Relaxed point defects in Na9Li19Si7O28 (P1)

Each is one defect in a periodic cell, named by the atoms that it adds and removes. Nearby atoms may have rearranged, and its site needn't be the most stable one. Unless it was free, the lattice is the bulk crystal's, which may come from another functional.

One interstitial O atom (Li19Na9O29Si7), relaxed in r2SCAN with the lattice free:
64
Lattice="-0.5207 8.3832 0.1249 -0.4039 1.2977 8.3924 8.1444 10.9937 17.057" pbc="T T T"
O 0.91 10.144 3.32
O 0.427 7.492 3.863
Na 0.084 5.197 4.683
Li -0.558 7.953 5.498
Na 2.26 6.478 5.781
O 1.58 3.67 6.1
Li 0.069 2.309 6.21
Li 2.028 9.334 6.693
O -0.036 6.411 6.923
O 0.137 9.03 7.017
Si 2.083 12.136 7.519
Li 0.226 4.626 7.552
Si 0.486 7.657 7.846
O 2.741 10.685 7.89
O 2.126 7.623 7.98
O 1.769 4.27 8.716
Li 2.782 5.966 8.673
Li 2.909 8.981 9.135
Na 0.36 10.372 9.155
O -0.272 7.724 9.292
O 4.113 6.308 10.157
Li 0.776 4.61 10.307
Na 3.113 11.722 10.288
Li 1.006 7.746 10.725
O 2.059 9.5 10.751
O 1.66 6.029 11.308
Si 3.252 6.138 11.597
Si 1.142 9.982 12.038
Li 3.487 9.16 12.066
O 5.046 10.256 12.282
O 3.232 13.125 12.423
O 3.584 7.36 12.598
Li 1.779 4.381 12.724
Na 5.274 16.28 12.864
O 2.165 10.082 13.321
Li 3.601 11.397 13.286
Si 5.97 10.591 13.607
Li 3.594 14.34 14.005
O 6.639 9.264 14.248
O 5.238 14.815 14.578
O 4.883 11.137 14.719
Na 6.129 12.937 14.964
Na 4.353 8.827 15.238
Li 6.484 16.015 15.283
O 3.299 6.245 15.551
Li 4.227 11.629 16.412
O 7.678 12.812 16.441
Na 6.91 10.262 16.48
Li 4.572 14.576 16.464
O 5.232 16.286 16.937
O 5.189 13 17.484
O 4.416 10.04 17.689
Si 6.804 12.965 17.806
Si 5.028 8.585 18.085
Li 6.915 16.022 18.147
O 7.1 11.601 18.677
O 7.319 14.23 18.712
Li 5.234 11.324 18.898
O 5.647 17.002 19.348
Li 7.153 18.295 19.408
Li 7.705 12.725 20.172
Na 5.575 14.689 20.333
O 6.725 12.999 21.73
O 6.116 16.012 22.192
